Relaxed crystal structures

HoB4 (P4/mbm), relaxed in PBE:
{"group": "P4/mbm", "cell": {"a": 7.082, "c": 4.006}, "sites": [["Ho", "4g", 0.3181, 0.8181, 0], ["B", "4e", 0, 0, 0.2028], ["B", "4h", 0.0869, 0.5869, 0.5], ["B", "8j", 0.1764, 0.0387, 0.5]]}

Ho3W2B10 (P2/m), relaxed in PBE:
{"group": "P2/m", "cell": {"a": 5.906, "b": 3.657, "c": 7.736, "beta": 101.79}, "sites": [["Ho", "1a", 0, 0, 0], ["Ho", "2m", 0.5639, 0, 0.253], ["W", "2m", 0.0997, 0, 0.3738], ["B", "2n", 0.6572, 0.5, -0.0032], ["B", "2n", 0.8906, 0.5, 0.2038], ["B", "2n", 0.2171, 0.5, 0.2117], ["B", "2n", 0.8631, 0.5, 0.4275], ["B", "2n", 0.3563, 0.5, 0.4485]]}

Ho3Ta2B10 (P6/mmm), relaxed in PBE:
{"group": "P6/mmm", "cell": {"a": 3.164, "c": 18.296}, "sites": [["Ho", "1a", 0, 0, 0], ["Ho", "2e", 0, 0, 0.3933], ["Ta", "2e", 0, 0, 0.1968], ["B", "4h", "1/3", "2/3", 0.1066], ["B", "4h", "1/3", "2/3", 0.2872], ["B", "2d", "1/3", "2/3", 0.5]]}

Ho3Hf2B10 (P6/mmm), relaxed in PBE:
{"group": "P6/mmm", "cell": {"a": 3.212, "c": 18.557}, "sites": [["Ho", "1a", 0, 0, 0], ["Ho", "2e", 0, 0, 0.3962], ["Hf", "2e", 0, 0, 0.1976], ["B", "4h", "1/3", "2/3", 0.1054], ["B", "4h", "1/3", "2/3", 0.2902], ["B", "2d", "1/3", "2/3", 0.5]]}

Ho3W2B10 (P6/mmm), relaxed in PBE:
{"group": "P6/mmm", "cell": {"a": 3.152, "c": 18.013}, "sites": [["Ho", "1a", 0, 0, 0], ["Ho", "2e", 0, 0, 0.3915], ["W", "2e", 0, 0, 0.1957], ["B", "4h", "1/3", "2/3", 0.1074], ["B", "4h", "1/3", "2/3", 0.2855], ["B", "2d", "1/3", "2/3", 0.5]]}

HoCo2Si2 (I4/mmm), relaxed in PBE:
{"group": "I4/mmm", "cell": {"a": 3.865, "c": 9.737}, "sites": [["Ho", "2a", 0, 0, 0], ["Co", "4d", 0, 0.5, 0.25], ["Si", "4e", 0, 0, 0.3721]]}

Ho3W2B10 (C2/m), relaxed in PBE:
{"group": "C2/m", "cell": {"a": 15.27, "b": 3.148, "c": 6.557, "beta": 102.26}, "sites": [["Ho", "2a", 0, 0, 0], ["Ho", "4i", 0.6012, 0, 0.3899], ["W", "4i", 0.7988, 0, 0.2099], ["B", "4i", 0.961, 0, 0.3655], ["B", "4i", 0.7652, 0, 0.5709], ["B", "4i", 0.5751, 0, 0.7644], ["B", "4i", 0.3576, 0, 0.9785], ["B", "4i", 0.1755, 0, 0.1582]]}

Ho3Ta2B10 (C2/m), relaxed in PBE:
{"group": "C2/m", "cell": {"a": 15.529, "b": 3.167, "c": 6.585, "beta": 102.59}, "sites": [["Ho", "2a", 0, 0, 0], ["Ho", "4i", 0.6006, 0, 0.3911], ["Ta", "4i", 0.7988, 0, 0.2037], ["B", "4i", 0.9618, 0, 0.3659], ["B", "4i", 0.765, 0, 0.57], ["B", "4i", 0.5742, 0, 0.7637], ["B", "4i", 0.3591, 0, 0.9769], ["B", "4i", 0.1734, 0, 0.1575]]}
